Relaxed crystal structures

Ge2SiAs3 (C2/m), relaxed in r2SCAN+D4:
{"group": "C2/m", "cell": {"a": 16.232, "b": 3.738, "c": 9.649, "beta": 104.7}, "sites": [["Ge", "4i", 0.0684, 0, 0.0898], ["Ge", "4i", 0.2603, 0, 0.7042], ["Si", "4i", 0.3705, 0, 0.5806], ["As", "4i", 0.0393, 0, 0.3304], ["As", "4i", 0.3395, 0, 0.3271], ["As", "4i", 0.3437, 0, 0.9537]]}

Ge2SiSb3 (C2/m), relaxed in r2SCAN+D4:
{"group": "C2/m", "cell": {"a": 16.812, "b": 4.078, "c": 10.215, "beta": 102.48}, "sites": [["Ge", "4i", 0.0645, 0, 0.0836], ["Ge", "4i", 0.2641, 0, 0.7064], ["Si", "4i", 0.3707, 0, 0.5859], ["Sb", "4i", 0.0339, 0, 0.3311], ["Sb", "4i", 0.3392, 0, 0.3257], ["Sb", "4i", 0.3429, 0, 0.9606]]}

GaAl2Te3 (C2/m), relaxed in r2SCAN+D4:
{"group": "C2/m", "cell": {"a": 17.991, "b": 4.086, "c": 10.684, "beta": 105.8}, "sites": [["Ga", "4i", 0.2395, 0, 0.311], ["Al", "4i", 0.1359, 0, 0.4222], ["Al", "4i", 0.4345, 0, 0.9156], ["Te", "4i", 0.1564, 0, 0.0596], ["Te", "4i", 0.162, 0, 0.6768], ["Te", "4i", 0.457, 0, 0.6745]]}

Ge2SiP3 (C2/m), relaxed in r2SCAN+D4:
{"group": "C2/m", "cell": {"a": 15.812, "b": 3.589, "c": 9.34, "beta": 105}, "sites": [["Ge", "4i", 0.0705, 0, 0.093], ["Ge", "4i", 0.2572, 0, 0.7036], ["Si", "4i", 0.3708, 0, 0.5767], ["P", "4i", 0.0434, 0, 0.3319], ["P", "4i", 0.3402, 0, 0.3274], ["P", "4i", 0.3437, 0, 0.9484]]}

Ga2AlTe3 (C2/m), relaxed in r2SCAN+D4:
{"group": "C2/m", "cell": {"a": 17.897, "b": 4.092, "c": 10.687, "beta": 107.04}, "sites": [["Ga", "4i", 0.0624, 0, 0.0849], ["Ga", "4i", 0.3574, 0, 0.5867], ["Al", "4i", 0.2575, 0, 0.7039], ["Te", "4i", 0.0439, 0, 0.3239], ["Te", "4i", 0.3407, 0, 0.3294], ["Te", "4i", 0.3478, 0, 0.9488]]}

SiSb (C2/m), relaxed in r2SCAN+D4:
{"group": "C2/m", "cell": {"a": 17.128, "b": 4.002, "c": 10.3, "beta": 106}, "sites": [["Si", "4i", 0.062, 0, 0.0834], ["Si", "4i", 0.2682, 0, 0.706], ["Si", "4i", 0.368, 0, 0.5916], ["Sb", "4i", 0.0343, 0, 0.3211], ["Sb", "4i", 0.3321, 0, 0.3301], ["Sb", "4i", 0.35, 0, 0.9582]]}
